Relaxed structures: Zn0.125Cd0.75Mg0.125Se/Zn0.3125Cd0.6875Se0.6875Te0.3125 on GaSb(001)

Each layer is strained to the substrate's lattice, and an alloy is one quasirandom cell.

Bulk Zn0.125Cd0.75Mg0.125Se, strained in its (001) plane (12 Cd, 2 Mg, 16 Se and 2 Zn atoms), relaxed in r2SCAN+rVV10:
32
Lattice="8.6394 0 0 0 8.6394 0 0 0 11.8398" pbc="T T T"
Cd 4.363 4.335 0.792
Cd 8.596 4.33 0.778
Cd 4.359 8.624 0.801
Zn 8.605 8.615 0.792
Se 2.046 8.637 2.122
Se 2.155 4.32 2.232
Se 6.595 8.571 2.267
Se 6.487 4.387 2.378
Cd 2.125 2.126 3.686
Mg 6.506 2.134 3.675
Cd 2.13 6.512 3.69
Zn 6.513 6.505 3.671
Se 4.437 6.493 5.038
Se 4.367 2.153 5.095
Se 8.524 6.536 5.119
Se 8.581 2.112 5.174
Cd 4.339 4.338 6.606
Cd 8.615 4.339 6.606
Cd 4.348 8.627 6.61
Mg 8.633 8.635 6.614
Se 6.54 0.003 8.087
Se 2.149 4.321 8.125
Se 2.12 8.635 8.054
Se 6.485 4.319 8.168
Cd 2.123 2.128 9.644
Cd 2.125 6.508 9.632
Cd 6.511 6.513 9.64
Cd 6.509 2.128 9.651
Se 4.323 2.156 11.13
Se 4.32 6.484 11.103
Se 8.626 2.037 11.243
Se 8.635 6.591 11.215

A superlattice of the two layers (33 Cd, 3 Mg, 42 Se, 6 Te and 12 Zn atoms), relaxed in r2SCAN:
96
Lattice="8.6394 0 0 0 8.6394 0 0 0 35.9997" pbc="T T T"
Cd 8.626 4.389 0.562
Zn 8.622 8.612 0.646
Cd 4.367 4.328 0.723
Cd 4.359 0.03 0.796
Se 2.02 0.002 2.069
Se 2.128 4.318 2.136
Se 6.638 8.56 2.185
Se 6.543 4.395 2.253
Cd 2.103 2.139 3.63
Mg 6.539 2.143 3.576
Cd 2.129 6.499 3.624
Zn 6.535 6.489 3.6
Se 4.384 2.148 5.005
Se 4.447 6.488 4.973
Se 8.57 2.1 5.142
Se 8.53 6.525 5.083
Cd 4.352 4.326 6.547
Cd 8.622 4.329 6.578
Cd 4.35 8.629 6.56
Mg 8.62 8.62 6.588
Se 2.12 8.627 8.033
Se 2.166 4.311 8.094
Se 6.484 4.31 8.141
Se 6.531 8.634 8.079
Cd 2.123 2.127 9.638
Cd 6.508 2.13 9.649
Cd 2.125 6.491 9.626
Cd 6.51 6.494 9.639
Se 4.322 2.171 11.143
Se 4.32 6.452 11.12
Se 8.634 6.561 11.236
Se 8.626 2.052 11.257
Cd 4.371 8.618 12.627
Zn 8.606 8.612 12.633
Cd 4.365 4.327 12.701
Cd 8.599 4.318 12.702
Se 2.057 8.631 13.95
Se 6.594 8.58 14.112
Se 2.164 4.305 14.182
Se 6.479 4.372 14.331
Cd 2.153 2.061 15.591
Mg 6.492 2.082 15.606
Cd 2.145 6.555 15.58
Zn 6.505 6.553 15.564
Se 4.436 6.622 16.963
Se 8.526 6.599 16.998
Se 4.36 2.014 17.073
Se 8.6 2.015 17.076
Cd 8.631 4.327 18.39
Cd 4.319 4.358 18.387
Zn 4.347 8.597 18.465
Zn 8.612 8.601 18.45
Se 2.142 8.52 19.769
Se 6.493 8.624 19.789
Se 6.481 4.303 19.9
Se 2.146 4.419 19.918
Zn 2.082 6.511 21.25
Cd 2.137 2.109 21.29
Cd 6.498 2.121 21.379
Cd 6.571 6.488 21.379
Se 4.293 2.192 22.85
Se 0.161 6.448 22.831
Te 4.178 6.452 22.843
Se 0.023 2.178 22.913
Cd 4.295 0.101 24.429
Cd 0.034 8.609 24.382
Cd 0.102 4.33 24.512
Cd 4.207 4.218 24.565
Te 6.481 8.579 26.143
Te 2.156 0.14 26.19
Te 6.473 4.403 26.213
Se 2.149 4.165 26.254
Cd 2.255 6.412 27.665
Zn 2.158 2.216 27.804
Zn 6.359 6.53 27.77
Cd 6.47 2.138 27.882
Se 0.14 2.083 29.249
Te 8.556 6.56 29.219
Se 4.167 2.111 29.282
Se 4.388 6.581 29.262
Zn 4.261 0.02 30.645
Zn 0.043 0.09 30.696
Cd 0.03 4.241 30.769
Cd 4.267 4.356 30.768
Se 6.47 0.096 31.902
Se 2.147 8.587 32.07
Se 6.479 4.281 32.224
Se 2.129 4.426 32.361
Cd 6.603 6.607 33.49
Zn 2.052 6.596 33.578
Cd 2.145 2.092 33.707
Cd 6.475 2.071 33.682
Te 4.253 6.536 35.018
Se 0.089 6.647 35.103
Se 4.329 2.15 35.216
Se 8.611 2.035 35.263
